Relaxed surfaces of RhFe5B2O12 (P21/m)

Miller indices refer to the conventional cell with roughly a = 10.1 Å, b = 8.6 Å, c = 4.5 Å, beta = 90.1°. A slab's termination, or an adsorbate's site, needn't be the most stable one. Unless it was free, the lattice is the bulk crystal's, which may come from another functional.

A (100) slab with OH added as an adsorbate (B16Fe40HO97Rh8, net moment 1 μB), relaxed in r2SCAN+U with the first 48 atoms held:
162
Lattice="-8.946 0 0 -4.473 -8.5681 0 0 0 33.8421" pbc="T T F"
O -7.705 -3.626 5.958
O -3.237 -3.625 5.957
O -7.713 -0.657 5.96
O -3.245 -0.657 5.959
O -12.191 -6.426 6.467
O -7.718 -6.426 6.467
Fe -6.924 -2.14 6.635
Fe -2.455 -2.14 6.632
Fe -8.757 -8.087 6.878
Fe -4.282 -8.089 6.877
Fe -8.752 -4.76 6.874
Fe -4.281 -4.762 6.874
O -10.076 -6.428 7.732
O -5.603 -6.427 7.733
O -9.888 -3.333 7.739
O -5.416 -3.332 7.741
O -5.419 -0.954 7.738
O -0.946 -0.954 7.736
B -11.519 -6.426 7.757
B -7.046 -6.426 7.757
B -9.264 -2.143 8.427
O -7.829 -2.142 8.425
B -4.791 -2.144 8.429
O -3.356 -2.142 8.425
O -12.139 -7.626 8.493
O -7.665 -7.626 8.492
O -7.667 -5.227 8.492
O -3.194 -5.226 8.492
Fe -6.672 -3.725 9.36
Fe -2.198 -3.725 9.359
Fe -6.67 -0.56 9.359
Fe -2.198 -0.56 9.358
Rh -9.032 -6.427 9.581
Rh -4.559 -6.427 9.582
O -9.866 -2.143 9.802
O -5.393 -2.143 9.803
O -10.154 -7.825 10.349
O -5.681 -7.826 10.348
O -10.155 -5.029 10.347
O -5.682 -5.028 10.347
O -7.72 -3.546 10.922
O -3.247 -3.546 10.921
O -7.72 -0.737 10.92
O -3.247 -0.737 10.92
O -8.043 -6.426 11.437
O -3.57 -6.426 11.437
Rh -8.863 -2.141 11.644
Rh -4.39 -2.142 11.644
Fe -11.192 -7.99 11.917
Fe -6.719 -7.99 11.917
Fe -11.191 -4.862 11.916
Fe -6.718 -4.862 11.916
B -8.663 -6.426 12.805
B -4.19 -6.425 12.806
O -10.215 -3.331 12.807
O -5.742 -3.331 12.808
O -5.744 -0.953 12.808
O -1.271 -0.953 12.808
O -10.09 -6.427 12.863
O -5.617 -6.427 12.863
O -7.84 -2.141 13.45
O -3.367 -2.141 13.45
O -12.476 -7.605 13.499
O -8.002 -7.605 13.498
O -8.005 -5.246 13.497
O -3.531 -5.246 13.497
B -6.388 -2.142 13.477
B -1.914 -2.141 13.478
Fe -8.975 -3.761 14.372
Fe -4.501 -3.761 14.372
Fe -8.975 -0.523 14.373
Fe -4.501 -0.523 14.372
Fe -11.176 -6.428 14.775
Fe -6.703 -6.425 14.774
O -1.35 -2.141 14.85
O -5.823 -2.141 14.851
O -10.107 -7.859 15.33
O -5.637 -7.858 15.33
O -10.11 -4.993 15.33
O -5.635 -4.993 15.329
O -8.007 -3.574 16.009
O -3.537 -3.573 16.011
O -8.009 -0.711 16.011
O -3.535 -0.711 16.01
O -12.293 -6.432 16.489
O -7.824 -6.421 16.486
Fe -6.941 -2.143 16.564
Fe -2.467 -2.142 16.568
Fe -9.139 -8.045 16.967
Fe -4.67 -8.043 16.967
Fe -9.142 -4.808 16.967
Fe -4.668 -4.809 16.968
O -10.105 -3.319 17.837
O -5.645 -0.961 17.846
O -1.16 -0.965 17.84
B -11.726 -6.425 17.861
O -10.274 -6.431 17.887
B -7.253 -6.426 17.856
O -5.805 -6.42 17.879
O -5.643 -3.326 17.852
O -12.373 -7.614 18.537
O -7.891 -7.617 18.522
O -7.898 -5.235 18.536
O -3.422 -5.235 18.523
B -9.447 -2.145 18.537
O -8.017 -2.143 18.49
B -4.983 -2.144 18.538
O -3.558 -2.142 18.479
Fe -6.913 -3.719 19.435
Fe -2.442 -3.715 19.423
Fe -6.913 -0.568 19.422
Fe -2.438 -0.573 19.422
Rh -9.241 -6.429 19.695
Rh -4.781 -6.422 19.691
O -10.058 -2.147 19.9
O -5.61 -2.141 19.909
O -10.387 -7.841 20.414
O -5.923 -7.824 20.413
O -10.38 -5.024 20.407
O -5.928 -5.013 20.431
O -7.987 -3.552 21.015
O -3.461 -3.549 20.987
O -7.995 -0.718 20.994
O -3.466 -0.744 20.986
O -3.761 -6.463 21.488
O -8.236 -6.398 21.535
Rh -9.016 -2.132 21.748
Rh -4.578 -2.148 21.746
Fe -11.391 -7.964 22.013
Fe -6.959 -8.012 22.003
Fe -6.942 -4.87 22.044
Fe -11.368 -4.806 22.014
O -10.33 -3.322 22.829
O -5.956 -3.332 22.824
O -5.922 -0.926 22.793
O -1.425 -0.944 22.807
O -10.273 -6.423 22.917
B -8.831 -6.437 22.934
O -5.808 -6.415 22.893
B -4.37 -6.401 22.855
O -8.225 -7.665 23.546
O -3.752 -5.197 23.463
O -3.502 -2.175 23.542
O -7.994 -2.058 23.547
O -12.692 -7.581 23.593
B -2.048 -2.173 23.558
B -6.562 -2.117 23.551
O -8.202 -5.294 23.665
Fe -4.767 -3.75 24.435
Fe -4.865 -0.453 24.464
Fe -0.404 -0.482 24.493
Fe -11.259 -6.448 24.707
Fe -6.649 -6.319 24.756
Fe -9.343 -3.852 24.809
O -5.866 -2.117 24.822
O -1.46 -2.114 24.859
O -5.951 -7.889 25.342
O -10.382 -7.893 25.373
O -5.635 -4.982 25.386
O -10.721 -4.899 25.386
O -8.162 -3.695 26.192
H -8.507 -3.909 27.063

A (100) slab with O added as an adsorbate (B16Fe40O97Rh8, net moment 2 μB), relaxed in r2SCAN+U with the first 48 atoms held:
161
Lattice="-8.946 0 0 -4.473 -8.5681 0 0 0 33.8421" pbc="T T F"
O -7.705 -3.626 5.958
O -3.237 -3.625 5.957
O -7.713 -0.657 5.96
O -3.245 -0.657 5.959
O -12.191 -6.426 6.467
O -7.718 -6.426 6.467
Fe -6.924 -2.14 6.635
Fe -2.455 -2.14 6.632
Fe -8.757 -8.087 6.878
Fe -4.282 -8.089 6.877
Fe -8.752 -4.76 6.874
Fe -4.281 -4.762 6.874
O -10.076 -6.428 7.732
O -5.603 -6.427 7.733
O -9.888 -3.333 7.739
O -5.416 -3.332 7.741
O -5.419 -0.954 7.738
O -0.946 -0.954 7.736
B -11.519 -6.426 7.757
B -7.046 -6.426 7.757
B -9.264 -2.143 8.427
O -7.829 -2.142 8.425
B -4.791 -2.144 8.429
O -3.356 -2.142 8.425
O -12.139 -7.626 8.493
O -7.665 -7.626 8.492
O -7.667 -5.227 8.492
O -3.194 -5.226 8.492
Fe -6.672 -3.725 9.36
Fe -2.198 -3.725 9.359
Fe -6.67 -0.56 9.359
Fe -2.198 -0.56 9.358
Rh -9.032 -6.427 9.581
Rh -4.559 -6.427 9.582
O -9.866 -2.143 9.802
O -5.393 -2.143 9.803
O -10.154 -7.825 10.349
O -5.681 -7.826 10.348
O -10.155 -5.029 10.347
O -5.682 -5.028 10.347
O -7.72 -3.546 10.922
O -3.247 -3.546 10.921
O -7.72 -0.737 10.92
O -3.247 -0.737 10.92
O -8.043 -6.426 11.437
O -3.57 -6.426 11.437
Rh -8.863 -2.141 11.644
Rh -4.39 -2.142 11.644
Fe -11.192 -7.99 11.917
Fe -6.719 -7.989 11.917
Fe -11.192 -4.862 11.916
Fe -6.718 -4.861 11.916
B -8.664 -6.425 12.806
B -4.191 -6.426 12.805
O -10.216 -3.33 12.808
O -5.742 -3.33 12.809
O -5.743 -0.952 12.808
O -1.271 -0.952 12.808
O -10.09 -6.427 12.863
O -5.617 -6.425 12.863
O -7.84 -2.141 13.45
O -3.367 -2.141 13.45
O -12.477 -7.606 13.498
O -8.003 -7.604 13.499
O -8.006 -5.245 13.497
O -3.532 -5.247 13.498
B -6.388 -2.141 13.478
B -1.916 -2.14 13.478
Fe -8.976 -3.759 14.372
Fe -4.501 -3.762 14.372
Fe -8.977 -0.522 14.374
Fe -4.502 -0.522 14.373
Fe -11.178 -6.426 14.776
Fe -6.705 -6.423 14.776
O -5.825 -2.139 14.851
O -1.351 -2.14 14.85
O -10.11 -7.858 15.331
O -5.638 -7.857 15.33
O -10.112 -4.991 15.329
O -5.637 -4.991 15.329
O -8.009 -3.572 16.011
O -3.539 -3.57 16.011
O -8.01 -0.709 16.013
O -3.537 -0.709 16.012
O -12.297 -6.429 16.488
O -7.827 -6.419 16.487
Fe -6.942 -2.141 16.563
Fe -2.468 -2.141 16.569
Fe -9.141 -8.042 16.969
Fe -4.672 -8.04 16.968
Fe -9.146 -4.805 16.968
Fe -4.671 -4.804 16.97
O -10.108 -3.315 17.836
O -5.647 -0.958 17.85
O -1.162 -0.961 17.84
B -11.729 -6.422 17.859
O -10.278 -6.428 17.883
B -7.255 -6.424 17.857
O -5.808 -6.417 17.88
O -5.646 -3.323 17.854
O -12.376 -7.611 18.536
O -7.894 -7.614 18.524
O -7.902 -5.232 18.535
O -3.424 -5.232 18.523
B -9.449 -2.14 18.535
O -8.019 -2.14 18.49
B -4.985 -2.142 18.541
O -3.561 -2.141 18.481
Fe -6.919 -3.714 19.435
Fe -2.445 -3.71 19.424
Fe -6.917 -0.565 19.422
Fe -2.439 -0.569 19.425
Rh -9.247 -6.426 19.692
Rh -4.782 -6.418 19.692
O -10.061 -2.143 19.899
O -5.61 -2.139 19.913
O -10.393 -7.839 20.414
O -5.923 -7.82 20.416
O -10.384 -5.02 20.41
O -5.925 -5.006 20.426
O -7.988 -3.549 21.016
O -3.452 -3.541 20.998
O -8 -0.717 20.994
O -3.468 -0.742 20.986
O -3.768 -6.457 21.495
O -8.236 -6.397 21.513
Rh -9.017 -2.132 21.751
Rh -4.579 -2.144 21.752
Fe -11.401 -7.963 22.015
Fe -6.961 -8.008 22.006
Fe -6.935 -4.87 22.037
Fe -11.374 -4.808 22.019
O -5.946 -3.336 22.829
O -5.935 -0.93 22.795
O -1.431 -0.944 22.809
O -10.279 -6.42 22.896
B -8.838 -6.446 22.905
O -5.816 -6.402 22.905
B -4.38 -6.397 22.865
O -10.327 -3.325 22.861
O -8.25 -7.675 23.513
O -3.753 -5.196 23.474
O -7.998 -2.084 23.543
O -12.702 -7.577 23.601
O -8.199 -5.301 23.628
O -3.499 -2.168 23.561
B -2.043 -2.161 23.579
B -6.566 -2.126 23.553
Fe -4.75 -3.731 24.442
Fe -4.872 -0.445 24.462
Fe -0.443 -0.434 24.511
Fe -11.243 -6.423 24.702
Fe -9.31 -3.829 24.717
Fe -6.679 -6.252 24.782
O -5.874 -2.11 24.826
O -1.441 -2.085 24.874
O -6.007 -7.843 25.336
O -10.688 -4.837 25.302
O -10.374 -7.866 25.365
O -5.628 -4.945 25.406
O -8.268 -3.888 25.964

A (100) slab with O added as an adsorbate (B16Fe40O97Rh8, net moment 2 μB), relaxed in r2SCAN+U with the first 48 atoms held:
161
Lattice="-8.946 0 0 -4.473 -8.5681 0 0 0 33.8421" pbc="T T F"
O -7.705 -3.626 5.958
O -3.237 -3.625 5.957
O -7.713 -0.657 5.96
O -3.245 -0.657 5.959
O -12.191 -6.426 6.467
O -7.718 -6.426 6.467
Fe -6.924 -2.14 6.635
Fe -2.455 -2.14 6.632
Fe -8.757 -8.087 6.878
Fe -4.282 -8.089 6.877
Fe -8.752 -4.76 6.874
Fe -4.281 -4.762 6.874
O -10.076 -6.428 7.732
O -5.603 -6.427 7.733
O -9.888 -3.333 7.739
O -5.416 -3.332 7.741
O -5.419 -0.954 7.738
O -0.946 -0.954 7.736
B -11.519 -6.426 7.757
B -7.046 -6.426 7.757
B -9.264 -2.143 8.427
O -7.829 -2.142 8.425
B -4.791 -2.144 8.429
O -3.356 -2.142 8.425
O -12.139 -7.626 8.493
O -7.665 -7.626 8.492
O -7.667 -5.227 8.492
O -3.194 -5.226 8.492
Fe -6.672 -3.725 9.36
Fe -2.198 -3.725 9.359
Fe -6.67 -0.56 9.359
Fe -2.198 -0.56 9.358
Rh -9.032 -6.427 9.581
Rh -4.559 -6.427 9.582
O -9.866 -2.143 9.802
O -5.393 -2.143 9.803
O -10.154 -7.825 10.349
O -5.681 -7.826 10.348
O -10.155 -5.029 10.347
O -5.682 -5.028 10.347
O -7.72 -3.546 10.922
O -3.247 -3.546 10.921
O -7.72 -0.737 10.92
O -3.247 -0.737 10.92
O -8.043 -6.426 11.437
O -3.57 -6.426 11.437
Rh -8.863 -2.141 11.644
Rh -4.39 -2.142 11.644
Fe -11.192 -7.99 11.917
Fe -6.719 -7.99 11.917
Fe -11.192 -4.862 11.916
Fe -6.718 -4.862 11.916
B -8.663 -6.426 12.806
B -4.19 -6.425 12.806
O -10.215 -3.331 12.807
O -5.742 -3.331 12.808
O -5.743 -0.953 12.808
O -1.271 -0.953 12.808
O -10.09 -6.427 12.863
O -5.617 -6.426 12.863
O -7.84 -2.141 13.45
O -3.367 -2.141 13.45
O -12.476 -7.605 13.499
O -8.003 -7.605 13.498
O -8.005 -5.246 13.497
O -3.532 -5.247 13.497
B -6.388 -2.141 13.478
B -1.915 -2.141 13.477
Fe -8.975 -3.761 14.372
Fe -4.502 -3.761 14.372
Fe -8.975 -0.523 14.373
Fe -4.501 -0.523 14.372
Fe -11.177 -6.428 14.775
Fe -6.704 -6.425 14.775
O -1.35 -2.142 14.85
O -5.824 -2.141 14.851
O -10.108 -7.86 15.329
O -5.637 -7.859 15.329
O -10.11 -4.993 15.329
O -5.635 -4.993 15.329
O -8.008 -3.574 16.01
O -3.538 -3.573 16.011
O -8.009 -0.711 16.011
O -3.537 -0.712 16.011
O -12.295 -6.432 16.488
O -7.824 -6.421 16.487
Fe -6.942 -2.143 16.563
Fe -2.467 -2.143 16.568
Fe -9.141 -8.045 16.967
Fe -4.672 -8.044 16.967
Fe -9.144 -4.809 16.967
Fe -4.668 -4.808 16.968
O -10.106 -3.321 17.837
O -5.646 -0.961 17.849
O -1.161 -0.966 17.838
B -11.727 -6.425 17.859
O -10.276 -6.431 17.884
B -7.254 -6.427 17.856
O -5.805 -6.42 17.88
O -5.644 -3.327 17.854
O -12.375 -7.614 18.536
O -7.893 -7.618 18.521
O -7.9 -5.236 18.536
O -3.423 -5.235 18.524
B -9.448 -2.145 18.535
O -8.018 -2.143 18.49
B -4.983 -2.145 18.541
O -3.56 -2.144 18.481
Fe -6.914 -3.719 19.434
Fe -2.442 -3.717 19.426
Fe -6.914 -0.569 19.422
Fe -2.441 -0.574 19.422
Rh -9.245 -6.43 19.693
Rh -4.78 -6.422 19.691
O -10.059 -2.147 19.898
O -5.609 -2.143 19.912
O -10.39 -7.844 20.413
O -5.921 -7.825 20.41
O -10.383 -5.025 20.412
O -5.925 -5.011 20.428
O -7.99 -3.553 21.014
O -3.452 -3.545 20.997
O -7.998 -0.718 20.994
O -3.464 -0.743 20.986
O -3.763 -6.462 21.495
O -8.235 -6.404 21.518
Rh -9.016 -2.133 21.746
Rh -4.575 -2.145 21.751
Fe -11.394 -7.966 22.016
Fe -6.954 -8.01 22.002
Fe -6.936 -4.872 22.041
Fe -11.372 -4.81 22.023
O -5.95 -3.334 22.823
O -5.928 -0.93 22.797
O -1.424 -0.946 22.806
O -10.275 -6.428 22.901
B -8.834 -6.443 22.912
O -5.811 -6.416 22.897
B -4.374 -6.4 22.864
O -10.329 -3.326 22.859
O -8.232 -7.667 23.531
O -3.76 -5.196 23.472
O -7.998 -2.075 23.539
B -6.565 -2.124 23.55
O -12.691 -7.579 23.602
O -8.199 -5.297 23.631
O -3.499 -2.163 23.556
B -2.045 -2.16 23.571
Fe -4.773 -3.751 24.443
Fe -4.857 -0.46 24.461
Fe -0.418 -0.454 24.504
Fe -11.235 -6.442 24.707
Fe -9.323 -3.822 24.723
Fe -6.681 -6.3 24.761
O -5.875 -2.118 24.824
O -1.442 -2.089 24.868
O -5.977 -7.869 25.339
O -10.688 -4.856 25.303
O -10.362 -7.885 25.365
O -5.667 -4.962 25.391
O -8.306 -3.808 25.986

A (100) slab with O2H added as an adsorbate (B16Fe40HO98Rh8, net moment 3 μB), relaxed in r2SCAN+U with the first 48 atoms held:
163
Lattice="-8.946 0 0 -4.473 -8.5681 0 0 0 33.8421" pbc="T T F"
O -7.705 -3.626 5.958
O -3.237 -3.625 5.957
O -7.713 -0.657 5.96
O -3.245 -0.657 5.959
O -12.191 -6.426 6.467
O -7.718 -6.426 6.467
Fe -6.924 -2.14 6.635
Fe -2.455 -2.14 6.632
Fe -8.757 -8.087 6.878
Fe -4.282 -8.089 6.877
Fe -8.752 -4.76 6.874
Fe -4.281 -4.762 6.874
O -10.076 -6.428 7.732
O -5.603 -6.427 7.733
O -9.888 -3.333 7.739
O -5.416 -3.332 7.741
O -5.419 -0.954 7.738
O -0.946 -0.954 7.736
B -11.519 -6.426 7.757
B -7.046 -6.426 7.757
B -9.264 -2.143 8.427
O -7.829 -2.142 8.425
B -4.791 -2.144 8.429
O -3.356 -2.142 8.425
O -12.139 -7.626 8.493
O -7.665 -7.626 8.492
O -7.667 -5.227 8.492
O -3.194 -5.226 8.492
Fe -6.672 -3.725 9.36
Fe -2.198 -3.725 9.359
Fe -6.67 -0.56 9.359
Fe -2.198 -0.56 9.358
Rh -9.032 -6.427 9.581
Rh -4.559 -6.427 9.582
O -9.866 -2.143 9.802
O -5.393 -2.143 9.803
O -10.154 -7.825 10.349
O -5.681 -7.826 10.348
O -10.155 -5.029 10.347
O -5.682 -5.028 10.347
O -7.72 -3.546 10.922
O -3.247 -3.546 10.921
O -7.72 -0.737 10.92
O -3.247 -0.737 10.92
O -8.043 -6.426 11.437
O -3.57 -6.426 11.437
Rh -8.863 -2.141 11.644
Rh -4.39 -2.142 11.644
Fe -11.192 -7.99 11.917
Fe -6.719 -7.99 11.917
Fe -11.191 -4.862 11.916
Fe -6.718 -4.862 11.916
B -8.663 -6.425 12.806
B -4.19 -6.425 12.805
O -10.215 -3.331 12.808
O -5.742 -3.331 12.808
O -5.743 -0.953 12.808
O -1.271 -0.952 12.808
O -10.09 -6.427 12.863
O -5.617 -6.426 12.863
O -3.367 -2.141 13.45
O -12.476 -7.605 13.499
O -8.003 -7.605 13.498
O -8.005 -5.246 13.497
O -3.532 -5.246 13.497
O -7.84 -2.141 13.45
B -6.388 -2.141 13.478
B -1.915 -2.141 13.478
Fe -8.975 -3.76 14.372
Fe -4.501 -3.761 14.371
Fe -8.976 -0.523 14.373
Fe -4.501 -0.523 14.373
Fe -11.176 -6.428 14.774
Fe -6.703 -6.424 14.775
O -5.823 -2.141 14.851
O -1.35 -2.141 14.85
O -10.108 -7.86 15.33
O -5.637 -7.859 15.329
O -10.11 -4.992 15.329
O -5.635 -4.992 15.329
O -8.008 -3.573 16.011
O -3.537 -3.573 16.011
O -8.008 -0.71 16.011
O -3.538 -0.712 16.012
O -12.296 -6.433 16.486
O -7.824 -6.423 16.486
Fe -6.941 -2.141 16.564
Fe -2.467 -2.143 16.57
Fe -9.141 -8.045 16.969
Fe -4.67 -8.044 16.967
Fe -9.144 -4.809 16.967
Fe -4.667 -4.808 16.967
O -10.103 -3.321 17.842
O -1.16 -0.966 17.838
B -11.725 -6.425 17.856
O -10.276 -6.432 17.879
B -7.253 -6.428 17.856
O -5.803 -6.422 17.878
O -5.642 -3.324 17.852
O -5.645 -0.959 17.855
O -12.371 -7.613 18.537
O -7.891 -7.617 18.524
O -7.9 -5.236 18.533
O -3.419 -5.233 18.519
B -9.446 -2.143 18.537
O -8.015 -2.14 18.491
B -4.982 -2.142 18.542
O -3.558 -2.14 18.483
Fe -6.915 -3.715 19.425
Fe -2.436 -3.717 19.431
Fe -6.913 -0.567 19.434
Fe -2.441 -0.574 19.422
Rh -9.249 -6.431 19.69
Rh -4.772 -6.419 19.686
O -10.055 -2.142 19.901
O -5.607 -2.145 19.915
O -10.387 -7.848 20.42
O -5.903 -7.832 20.404
O -10.392 -5.035 20.417
O -5.923 -5.011 20.414
O -8.004 -3.562 20.998
O -3.462 -3.551 20.988
O -3.435 -0.754 21.006
O -7.987 -0.729 21.017
O -8.242 -6.401 21.502
O -3.756 -6.442 21.494
Rh -9.014 -2.144 21.748
Rh -4.574 -2.147 21.753
Fe -11.378 -7.963 22.043
Fe -6.904 -8.028 22.007
Fe -11.426 -4.856 22.013
Fe -6.931 -4.888 22.016
O -10.376 -3.341 22.808
O -5.956 -3.345 22.798
O -5.929 -0.942 22.826
O -10.286 -6.458 22.926
B -8.859 -6.449 22.881
O -5.801 -6.439 22.886
B -4.355 -6.409 22.888
O -1.387 -0.954 22.886
O -8.192 -7.644 23.495
O -3.793 -5.179 23.504
O -12.649 -7.567 23.573
O -8.241 -5.26 23.599
B -2.049 -2.154 23.59
O -7.999 -2.137 23.551
B -6.563 -2.142 23.552
O -3.499 -2.129 23.564
Fe -4.729 -0.566 24.436
Fe -9.437 -3.896 24.53
Fe -4.893 -3.853 24.457
Fe -0.317 -0.497 24.542
Fe -6.772 -6.455 24.686
O -5.881 -2.171 24.828
Fe -11.195 -6.66 24.915
O -1.443 -2.23 24.88
O -10.004 -7.912 25.432
O -6.051 -7.947 25.364
O -10.51 -5.036 25.381
O -5.921 -4.996 25.371
O -8.2 -0.287 25.974
O -12.615 -7.45 26.309
H -4.646 -7.252 26.261

A (100) slab with O2H added as an adsorbate (B16Fe40HO98Rh8, net moment 1 μB), relaxed in r2SCAN+U with the first 48 atoms held:
163
Lattice="-8.946 0 0 -4.473 -8.5681 0 0 0 33.8421" pbc="T T F"
O -7.705 -3.626 5.958
O -3.237 -3.625 5.957
O -7.713 -0.657 5.96
O -3.245 -0.657 5.959
O -12.191 -6.426 6.467
O -7.718 -6.426 6.467
Fe -6.924 -2.14 6.635
Fe -2.455 -2.14 6.632
Fe -8.757 -8.087 6.878
Fe -4.282 -8.089 6.877
Fe -8.752 -4.76 6.874
Fe -4.281 -4.762 6.874
O -10.076 -6.428 7.732
O -5.603 -6.427 7.733
O -9.888 -3.333 7.739
O -5.416 -3.332 7.741
O -5.419 -0.954 7.738
O -0.946 -0.954 7.736
B -11.519 -6.426 7.757
B -7.046 -6.426 7.757
B -9.264 -2.143 8.427
O -7.829 -2.142 8.425
B -4.791 -2.144 8.429
O -3.356 -2.142 8.425
O -12.139 -7.626 8.493
O -7.665 -7.626 8.492
O -7.667 -5.227 8.492
O -3.194 -5.226 8.492
Fe -6.672 -3.725 9.36
Fe -2.198 -3.725 9.359
Fe -6.67 -0.56 9.359
Fe -2.198 -0.56 9.358
Rh -9.032 -6.427 9.581
Rh -4.559 -6.427 9.582
O -9.866 -2.143 9.802
O -5.393 -2.143 9.803
O -10.154 -7.825 10.349
O -5.681 -7.826 10.348
O -10.155 -5.029 10.347
O -5.682 -5.028 10.347
O -7.72 -3.546 10.922
O -3.247 -3.546 10.921
O -7.72 -0.737 10.92
O -3.247 -0.737 10.92
O -8.043 -6.426 11.437
O -3.57 -6.426 11.437
Rh -8.863 -2.141 11.644
Rh -4.39 -2.142 11.644
Fe -11.192 -7.989 11.918
Fe -6.719 -7.989 11.917
Fe -11.191 -4.862 11.916
Fe -6.718 -4.862 11.916
B -8.663 -6.425 12.806
B -4.19 -6.425 12.806
O -10.215 -3.331 12.807
O -5.742 -3.331 12.807
O -5.743 -0.952 12.807
O -1.27 -0.952 12.807
O -10.09 -6.426 12.864
O -5.617 -6.426 12.863
O -7.84 -2.141 13.449
O -3.367 -2.141 13.45
O -12.476 -7.605 13.499
O -8.003 -7.605 13.499
O -8.005 -5.246 13.497
O -3.532 -5.246 13.497
B -6.388 -2.141 13.477
B -1.915 -2.141 13.477
Fe -8.976 -3.761 14.372
Fe -4.502 -3.761 14.372
Fe -8.976 -0.522 14.373
Fe -4.502 -0.522 14.372
Fe -11.177 -6.426 14.778
Fe -6.705 -6.426 14.777
O -5.823 -2.141 14.849
O -1.35 -2.141 14.849
O -10.108 -7.857 15.331
O -5.635 -7.857 15.331
O -10.108 -4.994 15.332
O -5.635 -4.994 15.33
O -8.008 -3.575 16.009
O -3.535 -3.574 16.009
O -8.009 -0.709 16.01
O -3.534 -0.708 16.008
O -12.291 -6.427 16.494
O -7.823 -6.425 16.492
Fe -6.941 -2.142 16.564
Fe -2.467 -2.142 16.565
Fe -9.14 -8.045 16.968
Fe -4.669 -8.044 16.969
Fe -9.141 -4.805 16.969
Fe -4.669 -4.807 16.969
O -10.112 -3.321 17.84
O -5.64 -3.323 17.84
O -5.642 -0.963 17.835
O -1.167 -0.962 17.841
B -11.728 -6.425 17.868
O -10.275 -6.428 17.899
B -7.257 -6.425 17.864
O -5.807 -6.423 17.889
O -12.375 -7.613 18.537
O -7.9 -7.614 18.535
O -7.902 -5.236 18.536
O -3.428 -5.236 18.535
B -9.454 -2.142 18.536
O -8.027 -2.141 18.476
B -4.982 -2.143 18.529
O -3.554 -2.141 18.473
Fe -6.923 -3.707 19.431
Fe -2.451 -3.704 19.424
Fe -6.925 -0.579 19.419
Fe -2.448 -0.579 19.424
Rh -9.25 -6.424 19.706
Rh -4.785 -6.425 19.698
O -5.602 -2.141 19.894
O -1.126 -2.143 19.902
O -10.384 -7.835 20.417
O -5.924 -7.829 20.421
O -10.382 -5.017 20.418
O -5.926 -5.022 20.432
O -7.959 -3.538 20.997
O -3.479 -3.542 20.992
O -7.958 -0.74 20.988
O -3.487 -0.738 20.991
O -3.767 -6.44 21.51
O -8.25 -6.408 21.567
Rh -4.611 -2.141 21.744
Rh -9.073 -2.136 21.769
Fe -11.437 -8.007 21.98
Fe -6.97 -8.004 21.991
Fe -11.407 -4.828 21.994
Fe -6.989 -4.839 22.002
O -5.99 -3.329 22.844
O -5.951 -0.932 22.844
O -1.494 -0.94 22.839
O -10.282 -6.434 22.937
O -5.811 -6.418 22.899
B -4.375 -6.417 22.875
O -10.413 -3.341 22.871
B -8.846 -6.422 22.957
O -3.749 -5.22 23.526
O -12.698 -7.6 23.595
O -8.209 -7.627 23.611
O -3.573 -2.154 23.563
O -8.034 -2.063 23.572
B -6.599 -2.123 23.579
B -2.122 -2.148 23.564
O -8.234 -5.249 23.679
Fe -4.816 -3.782 24.399
Fe -4.866 -0.474 24.459
Fe -0.406 -0.516 24.483
Fe -11.243 -6.488 24.704
Fe -6.66 -6.4 24.716
Fe -9.438 -3.841 24.658
O -5.908 -2.147 24.874
O -1.537 -2.118 24.87
O -10.399 -7.938 25.391
O -5.897 -7.9 25.378
O -10.595 -4.978 25.431
O -5.764 -4.964 25.375
O -8.381 -2.906 26.13
O -7.497 -3.653 26.82
H -6.691 -3.094 26.787
